Relaxed surfaces of BiNaLiCs (P-3m1)

Miller indices refer to the conventional cell with roughly a = 5.2 Å, c = 11.9 Å. A slab's termination, or an adsorbate's site, needn't be the most stable one. Unless it was free, the lattice is the bulk crystal's, which may come from another functional.

A (20-21) slab (18 Bi, 18 Cs, 18 Li and 18 Na atoms), relaxed in r2SCAN+rVV10:
72
Lattice="5.2202 0 0 2.6101 24.1767 0 0 0 37.7871" pbc="T T F"
Cs 5.22 19.777 8.229
Li 5.22 2.422 8.743
Na 5.22 23.574 9.306
Bi 2.61 2.512 9.882
Cs 2.61 6.888 10.021
Bi 2.61 21.654 10.201
Li 5.22 13.563 10.766
Na 5.22 0.56 11.156
Na 2.61 10.507 11.524
Li 5.22 21.445 11.769
Cs 5.22 4.339 11.887
Bi 2.61 13.671 11.893
Cs 2.61 18.537 12.414
Bi 5.22 8.574 12.451
Li 2.61 1.517 12.784
Na 5.22 11.8 13.241
Na 2.61 22.256 13.53
Cs 5.22 15.696 13.766
Li 2.61 8.473 13.977
Bi 5.22 1.308 14.294
Bi 5.22 20.424 14.603
Li 2.61 12.928 14.823
Cs 5.22 5.93 15.251
Na 5.22 23.646 15.362
Na 5.22 9.607 15.751
Li 2.61 20.349 16.125
Cs 2.61 3.172 16.231
Bi 5.22 12.85 16.335
Bi 2.61 7.899 17.022
Li 5.22 0.406 17.17
Cs 5.22 17.675 17.181
Na 2.61 11.082 17.532
Na 5.22 21.372 17.924
Cs 2.61 14.812 18.18
Li 5.22 7.905 18.55
Bi 2.61 0.349 18.694
Bi 2.61 19.6 19.093
Li 5.22 12.045 19.237
Cs 2.61 5.138 19.607
Na 2.61 22.755 19.863
Na 2.61 8.868 20.255
Cs 5.22 2.275 20.606
Li 5.22 19.544 20.617
Bi 2.61 12.051 20.765
Bi 5.22 7.1 21.452
Cs 2.61 16.778 21.556
Li 5.22 23.778 21.662
Na 5.22 10.343 22.036
Na 2.61 20.481 22.425
Cs 5.22 14.02 22.536
Li 2.61 7.022 22.964
Bi 2.61 23.702 23.184
Bi 5.22 18.642 23.493
Li 2.61 11.477 23.81
Cs 5.22 4.254 24.021
Na 5.22 21.871 24.257
Na 5.22 8.149 24.546
Li 2.61 18.433 25.003
Bi 5.22 11.376 25.336
Cs 2.61 1.413 25.373
Bi 2.61 6.279 25.894
Cs 5.22 15.611 25.9
Li 2.61 22.681 26.018
Na 2.61 9.443 26.263
Na 5.22 19.39 26.631
Li 5.22 6.387 27.021
Bi 5.22 22.472 27.586
Cs 2.61 13.061 27.766
Bi 2.61 17.438 27.905
Na 2.61 20.553 28.481
Li 5.22 17.527 29.044
Cs 5.22 0.173 29.558

A (02-23) slab (14 Bi, 14 Cs, 14 Li and 14 Na atoms), relaxed in r2SCAN+rVV10:
56
Lattice="5.2202 0 0 -2.6101 27.3498 0 0 0 34.2003" pbc="T T F"
Li 0 1.595 8.76
Cs 0 5.214 9.394
Bi 2.61 2.462 9.556
Li 0 16.311 10.732
Cs 0 19.935 11.013
Bi 2.61 17.288 11.414
Na 0 27.346 11.374
Na 0 2.04 11.736
Li 2.61 3.848 12.168
Cs 0 23.861 12.465
Cs 2.61 7.489 13.159
Na 2.61 14.93 13.335
Bi 2.61 26.459 13.288
Bi 0 4.812 13.356
Na 0 17.019 13.657
Li 2.61 18.936 13.918
Cs 2.61 11.459 14.379
Li 2.61 0.062 14.55
Na 0 2.039 15.126
Bi 0 19.889 15.101
Bi 0 14.063 15.192
Cs 2.61 22.65 15.251
Na 2.61 4.362 15.403
Li 0 6.381 15.889
Li 2.61 14.981 16.477
Bi 2.61 7.418 16.99
Na 0 17 17.039
Cs 0 10.178 17.142
Cs 2.61 26.139 17.059
Bi 2.61 1.549 17.21
Na 2.61 19.317 17.161
Li 0 21.336 17.723
Li 0 2.586 18.311
Na 2.61 4.606 18.797
Cs 0 13.667 18.949
Bi 2.61 22.254 19.008
Na 0 6.928 19.074
Bi 2.61 16.428 19.1
Li 2.61 8.906 19.65
Cs 0 24.858 19.822
Li 0 17.381 20.283
Na 2.61 19.299 20.543
Bi 0 4.155 20.844
Bi 0 9.858 20.912
Na 0 21.387 20.865
Cs 2.61 1.478 21.041
Cs 2.61 12.456 21.735
Li 2.61 5.119 22.032
Na 0 6.927 22.464
Na 2.61 8.971 22.826
Bi 0 19.029 22.786
Cs 2.61 16.382 23.187
Li 2.61 20.006 23.468
Bi 2.61 6.506 24.644
Cs 0 3.753 24.806
Li 0 7.372 25.44

A (02-23) slab (20 Bi, 20 Cs, 20 Li and 20 Na atoms), relaxed in r2SCAN+rVV10:
80
Lattice="5.2202 0 0 -2.6101 27.3498 0 0 0 40.089" pbc="T T F"
Li 0 1.649 8.684
Cs 0 5.272 9.321
Bi 2.61 2.503 9.499
Li 0 16.401 10.726
Cs 0 20.011 11.097
Na 0 27.322 11.248
Bi 2.61 17.353 11.455
Na 0 2.091 11.652
Li 2.61 3.933 12.089
Cs 0 23.843 12.628
Cs 2.61 7.589 13.179
Bi 2.61 26.497 13.221
Bi 0 4.92 13.268
Na 2.61 14.893 13.254
Na 0 17.054 13.657
Li 2.61 18.978 14
Li 2.61 0.149 14.411
Cs 2.61 11.435 14.551
Na 0 2.141 14.974
Bi 0 14.073 15.168
Bi 0 19.929 15.181
Na 2.61 4.448 15.315
Cs 2.61 22.64 15.494
Li 0 6.392 15.898
Li 2.61 15.06 16.392
Bi 2.61 1.665 17.007
Na 0 17.069 16.97
Cs 2.61 26.3 16.969
Bi 2.61 7.378 17.054
Na 2.61 19.304 17.285
Cs 0 10.097 17.358
Li 0 21.107 18.012
Li 0 2.67 18.157
Na 2.61 4.552 18.78
Cs 0 13.797 18.885
Bi 2.61 16.511 18.996
Na 0 6.768 19.175
Bi 2.61 22.017 19.24
Cs 0 24.732 19.388
Li 2.61 8.564 19.86
Li 0 17.441 20.229
Cs 2.61 1.273 20.701
Bi 0 3.988 20.849
Na 2.61 19.237 20.914
Bi 0 9.494 21.093
Cs 2.61 12.208 21.204
Na 0 21.453 21.309
Li 2.61 23.335 21.932
Li 2.61 4.898 22.077
Cs 2.61 15.908 22.731
Na 0 6.701 22.804
Bi 0 18.627 23.035
Na 2.61 8.936 23.119
Bi 0 24.34 23.082
Cs 2.61 27.054 23.12
Li 0 10.945 23.697
Li 2.61 19.613 24.191
Cs 0 3.365 24.595
Na 0 21.557 24.774
Bi 2.61 6.076 24.909
Bi 2.61 11.932 24.921
Na 2.61 23.864 25.115
Cs 0 14.57 25.538
Li 0 25.856 25.678
Li 0 7.027 26.089
Na 2.61 8.951 26.432
Na 0 11.112 26.835
Bi 2.61 21.085 26.821
Cs 0 18.416 26.91
Bi 2.61 26.858 26.868
Cs 2.61 2.162 27.461
Li 0 22.072 28
Na 2.61 23.914 28.437
Bi 0 8.652 28.634
Na 0 26.033 28.841
Cs 2.61 5.994 28.992
Li 2.61 9.604 29.363
Bi 0 23.501 30.59
Cs 2.61 20.733 30.768
Li 2.61 24.356 31.405

A (03-31) slab (18 Bi, 18 Cs, 18 Li and 18 Na atoms), relaxed in r2SCAN+rVV10:
72
Lattice="5.2202 0 0 -2.6101 35.911 0 0 0 33.3619" pbc="T T F"
Li 0 1.477 8.582
Bi 2.61 2.041 9.639
Cs 0 31.125 9.937
Li 2.61 26.461 10.139
Cs 0 4.668 10.348
Na 0 34.936 10.313
Bi 0 26.886 11.205
Cs 0 19.852 11.329
Na 0 0.898 11.517
Li 2.61 14.532 11.6
Na 0 23.753 11.628
Bi 2.61 33.446 11.765
Cs 2.61 29.316 12.491
Li 2.61 2.606 12.561
Bi 0 15.023 12.648
Bi 2.61 22.135 13.048
Na 2.61 25.459 13.007
Cs 0 8.174 13.163
Li 0 33.876 13.231
Na 0 11.954 13.317
Cs 2.61 17.512 13.75
Bi 0 3.083 14.024
Li 0 26.955 14.245
Na 2.61 13.681 14.537
Li 0 22.486 14.562
Na 2.61 35.622 14.556
Bi 2.61 10.374 14.779
Cs 2.61 5.569 15.239
Cs 2.61 31.912 15.214
Na 2.61 1.762 15.692
Li 0 15.207 15.655
Bi 2.61 27.284 15.743
Na 2.61 24.023 16.019
Bi 0 34.386 16.239
Li 0 10.735 16.323
Cs 2.61 20.308 16.369
Li 0 3.322 17.039
Cs 0 29.661 16.992
Bi 2.61 15.582 17.123
Na 0 25.945 17.343
Bi 0 22.684 17.619
Na 2.61 12.295 17.67
Li 2.61 34.761 17.707
Cs 2.61 8.489 18.123
Cs 0 18.057 18.148
Bi 2.61 3.683 18.583
Na 2.61 0.376 18.825
Na 0 14.347 18.806
Li 2.61 27.482 18.8
Li 2.61 23.013 19.117
Bi 0 10.974 19.338
Cs 0 32.457 19.612
Na 0 2.103 20.045
Li 2.61 16.092 20.131
Cs 0 5.883 20.198
Bi 0 27.833 20.314
Na 0 24.509 20.355
Bi 2.61 34.945 20.714
Li 2.61 11.451 20.801
Cs 0 20.652 20.871
Bi 0 16.522 21.596
Na 2.61 26.216 21.734
Na 0 13.159 21.845
Li 0 35.436 21.762
Cs 2.61 30.116 22.033
Bi 2.61 23.082 22.157
Cs 0 9.389 23.014
Na 2.61 15.032 23.049
Li 0 23.507 23.223
Cs 2.61 18.843 23.424
Bi 2.61 12.016 23.723
Li 0 12.58 24.78

A (03-31) slab (26 Bi, 26 Cs, 26 Li and 26 Na atoms), relaxed in r2SCAN+rVV10:
104
Lattice="5.2202 0 0 -2.6101 35.911 0 0 0 39.3417" pbc="T T F"
Li 0 1.165 8.591
Bi 2.61 1.743 9.632
Cs 0 30.91 10.118
Cs 0 4.38 10.325
Li 2.61 26.411 10.367
Na 0 34.682 10.465
Li 2.61 15.039 11.391
Cs 0 19.852 11.371
Bi 0 26.835 11.43
Na 0 0.645 11.548
Na 0 23.716 11.855
Bi 2.61 33.252 11.97
Bi 0 15.44 12.469
Li 2.61 2.315 12.551
Cs 2.61 29.257 12.749
Cs 0 8.44 12.76
Na 0 12.309 12.88
Na 2.61 25.42 13.23
Bi 2.61 22.098 13.252
Li 0 33.716 13.427
Cs 2.61 17.823 13.807
Bi 0 2.84 13.993
Bi 2.61 10.681 14.305
Na 2.61 13.978 14.251
Li 0 26.914 14.493
Na 2.61 35.473 14.662
Li 0 22.43 14.758
Cs 2.61 5.35 15.009
Li 0 15.405 15.513
Cs 2.61 31.84 15.485
Na 2.61 1.605 15.759
Li 0 10.986 15.846
Bi 2.61 27.239 15.989
Na 2.61 23.989 16.21
Bi 0 34.326 16.456
Cs 2.61 20.315 16.615
Li 0 3.137 16.996
Bi 2.61 15.679 17.004
Na 2.61 12.409 17.255
Cs 0 29.63 17.275
Cs 2.61 8.609 17.534
Na 0 25.883 17.586
Bi 0 22.675 17.85
Li 2.61 34.848 17.89
Cs 0 18.026 18.299
Bi 2.61 3.639 18.437
Na 0 14.275 18.593
Bi 0 11.038 18.848
Li 2.61 27.311 19.005
Na 2.61 0.444 19.114
Li 2.61 23.087 19.324
Cs 0 6.123 19.486
Cs 0 32.634 19.855
Li 2.61 15.669 20.018
Na 0 2.402 20.228
Li 2.61 11.446 20.337
Bi 0 27.718 20.494
Na 0 24.482 20.749
Bi 2.61 35.118 20.905
Cs 0 20.731 21.043
Li 2.61 3.909 21.452
Bi 0 16.082 21.492
Na 0 12.873 21.755
Cs 2.61 30.148 21.808
Cs 0 9.127 22.067
Na 2.61 26.348 22.087
Bi 2.61 23.078 22.337
Li 0 35.619 22.346
Cs 2.61 18.442 22.727
Bi 0 4.431 22.886
Na 2.61 14.767 23.131
Bi 2.61 11.518 23.353
Li 0 27.77 23.495
Na 0 1.241 23.583
Li 0 23.352 23.829
Cs 2.61 6.917 23.857
Cs 2.61 33.406 24.332
Li 0 16.326 24.583
Na 2.61 3.284 24.68
Li 0 11.843 24.848
Bi 2.61 28.076 25.037
Na 2.61 24.778 25.091
Bi 2.61 0.005 25.349
Cs 2.61 20.934 25.535
Li 0 5.04 25.915
Na 2.61 13.336 26.112
Bi 2.61 16.658 26.09
Na 0 26.448 26.462
Cs 2.61 9.5 26.593
Cs 0 30.317 26.582
Li 0 0.531 26.791
Bi 0 23.316 26.873
Bi 2.61 5.505 27.372
Na 0 15.041 27.487
Na 2.61 2.201 27.794
Bi 0 11.921 27.912
Cs 0 18.905 27.971
Li 2.61 23.718 27.951
Na 0 4.075 28.877
Li 2.61 12.346 28.975
Cs 0 34.376 29.017
Cs 0 7.847 29.223
Bi 0 1.103 29.71
Li 2.61 1.681 30.75

A (02-21) slab (12 Bi, 12 Cs, 12 Li and 12 Na atoms), relaxed in r2SCAN+rVV10:
48
Lattice="5.2202 0 0 -2.6101 24.1767 0 0 0 32.7221" pbc="T T F"
Li 0 1.563 8.526
Bi 2.61 2.185 9.556
Cs 0 4.853 10.101
Cs 0 19.525 10.328
Na 0 23.377 10.364
Li 2.61 14.732 10.937
Na 0 1.159 11.487
Bi 2.61 21.977 11.921
Bi 0 15.263 11.95
Li 2.61 2.941 12.439
Cs 0 8.454 12.766
Na 0 12.228 12.773
Cs 2.61 17.795 13.003
Li 0 22.528 13.35
Bi 0 3.512 13.868
Na 2.61 13.998 13.905
Bi 2.61 10.715 14.309
Na 0 0.184 14.578
Cs 2.61 6.046 14.975
Li 0 15.552 14.958
Cs 2.61 20.7 15.451
Na 2.61 2.287 15.611
Li 0 11.146 15.836
Bi 0 23.228 16.305
Bi 2.61 15.996 16.417
Li 0 3.901 16.886
Na 2.61 12.76 17.111
Cs 0 18.524 17.271
Cs 2.61 9.001 17.747
Li 2.61 23.672 17.764
Na 0 14.863 18.144
Bi 2.61 4.333 18.413
Na 2.61 1.049 18.817
Bi 0 11.535 18.854
Li 2.61 16.696 19.372
Cs 0 21.429 19.719
Na 0 2.819 19.949
Cs 0 6.593 19.956
Li 2.61 12.106 20.283
Bi 0 17.247 20.801
Bi 2.61 23.961 20.772
Na 0 13.889 21.235
Li 2.61 0.315 21.785
Na 2.61 15.846 22.358
Cs 2.61 19.699 22.394
Cs 0 10.194 22.621
Bi 2.61 12.862 23.167
Li 0 13.485 24.196

A (02-21) slab (18 Bi, 18 Cs, 18 Li and 18 Na atoms), relaxed in r2SCAN+rVV10:
72
Lattice="5.2202 0 0 -2.6101 24.1767 0 0 0 39.3837" pbc="T T F"
Li 0 1.423 8.614
Bi 2.61 2.059 9.63
Cs 0 4.718 10.182
Cs 0 19.522 10.393
Na 0 23.303 10.58
Li 2.61 15.02 10.856
Na 0 1.054 11.592
Bi 0 15.496 11.898
Bi 2.61 21.936 12.139
Li 2.61 2.78 12.523
Na 0 12.416 12.5
Cs 0 8.568 12.586
Cs 2.61 17.977 13.099
Li 0 22.468 13.574
Na 2.61 14.18 13.776
Bi 0 3.365 13.94
Bi 2.61 10.885 14.019
Na 0 0.107 14.738
Cs 2.61 5.894 14.908
Li 0 15.696 14.947
Li 0 11.304 15.532
Cs 2.61 20.686 15.708
Na 2.61 2.185 15.755
Bi 2.61 16.081 16.422
Bi 0 23.205 16.567
Na 2.61 12.84 16.854
Li 0 3.743 16.953
Cs 2.61 9.08 17.379
Cs 0 18.539 17.553
Li 2.61 23.774 17.988
Na 0 14.803 18.085
Bi 2.61 4.285 18.384
Bi 0 11.584 18.522
Na 2.61 1.128 19.166
Cs 0 6.782 19.378
Li 2.61 16.324 19.411
Li 2.61 12.08 19.972
Cs 0 21.622 20.005
Na 0 3.099 20.218
Bi 0 16.819 20.862
Bi 2.61 24.118 21
Na 0 13.6 21.299
Li 2.61 4.63 21.395
Cs 0 9.865 21.83
Cs 2.61 19.323 22.005
Li 2.61 0.483 22.431
Na 2.61 15.564 22.53
Bi 0 5.198 22.817
Bi 2.61 12.322 22.962
Na 0 2.042 23.629
Cs 2.61 7.718 23.676
Li 0 17.1 23.852
Li 0 12.707 24.437
Cs 2.61 22.51 24.476
Na 2.61 4.12 24.645
Bi 2.61 0.862 25.443
Bi 2.61 17.518 25.365
Na 2.61 14.223 25.608
Li 0 5.935 25.809
Cs 2.61 10.427 26.285
Cs 0 19.836 26.798
Li 0 1.447 26.861
Na 0 15.987 26.884
Bi 2.61 6.467 27.244
Bi 0 12.907 27.485
Na 2.61 3.173 27.792
Li 2.61 13.384 28.527
Na 0 5.101 28.803
Cs 0 8.881 28.991
Cs 0 23.685 29.202
Bi 0 2.168 29.754
Li 2.61 2.804 30.77

A (01-12) slab (8 Bi, 8 Cs, 8 Li and 8 Na atoms), relaxed in r2SCAN+rVV10:
32
Lattice="5.2202 0 0 0 14.9255 0 0 0 33.3538" pbc="T T F"
Li 0 1.58 8.748
Cs 0 5.25 8.928
Bi 2.61 2.535 9.426
Na 2.61 0.32 11.546
Na 0 2.394 11.645
Li 2.61 4.235 11.851
Cs 2.61 7.961 12.385
Bi 0 5.34 12.908
Cs 2.61 11.966 13.109
Bi 0 14.629 13.566
Li 2.61 0.808 14.695
Na 0 2.826 15.022
Na 2.61 5.147 15.004
Li 0 7.195 15.237
Cs 0 11.105 16.007
Bi 2.61 8.353 16.203
Bi 2.61 2.602 17.151
Cs 0 14.775 17.347
Li 0 3.759 18.117
Na 0 8.128 18.332
Na 2.61 5.807 18.35
Li 2.61 10.147 18.659
Bi 0 11.251 19.788
Cs 2.61 13.914 20.245
Bi 0 5.615 20.445
Cs 2.61 2.993 20.969
Li 2.61 6.72 21.503
Na 0 8.56 21.709
Na 2.61 10.635 21.808
Bi 2.61 8.419 23.928
Cs 0 5.705 24.426
Li 0 9.375 24.606

A (01-12) slab (12 Bi, 12 Cs, 12 Li and 12 Na atoms), relaxed in r2SCAN+rVV10:
48
Lattice="5.2202 0 0 0 14.9255 0 0 0 40.5476" pbc="T T F"
Li 0 1.652 8.694
Cs 0 5.326 8.886
Bi 2.61 2.596 9.389
Na 2.61 0.315 11.451
Na 0 2.456 11.585
Li 2.61 4.324 11.799
Cs 2.61 8.073 12.428
Bi 0 5.444 12.845
Cs 2.61 11.993 13.289
Bi 0 14.671 13.511
Li 2.61 0.891 14.574
Na 0 2.914 14.892
Na 2.61 5.235 14.943
Li 0 7.229 15.281
Bi 2.61 8.344 16.304
Cs 0 11.077 16.261
Bi 2.61 2.684 16.97
Cs 0 14.907 17.257
Li 0 3.824 17.99
Na 2.61 5.77 18.368
Na 0 8.021 18.482
Li 2.61 9.894 18.957
Cs 2.61 13.675 19.862
Bi 0 10.966 20.052
Bi 0 5.466 20.496
Cs 2.61 2.757 20.686
Li 2.61 6.538 21.591
Na 0 8.411 22.066
Na 2.61 10.662 22.18
Li 0 12.608 22.558
Cs 0 1.524 23.29
Bi 2.61 13.748 23.577
Bi 2.61 8.088 24.243
Cs 0 5.355 24.287
Li 0 9.203 25.266
Na 2.61 11.197 25.604
Na 0 13.517 25.655
Li 2.61 0.616 25.973
Bi 0 1.761 27.036
Cs 2.61 4.439 27.259
Bi 0 10.988 27.702
Cs 2.61 8.359 28.12
Li 2.61 12.108 28.749
Na 0 13.976 28.963
Na 2.61 1.191 29.096
Bi 2.61 13.836 31.159
Cs 0 11.106 31.661
Li 0 14.78 31.853
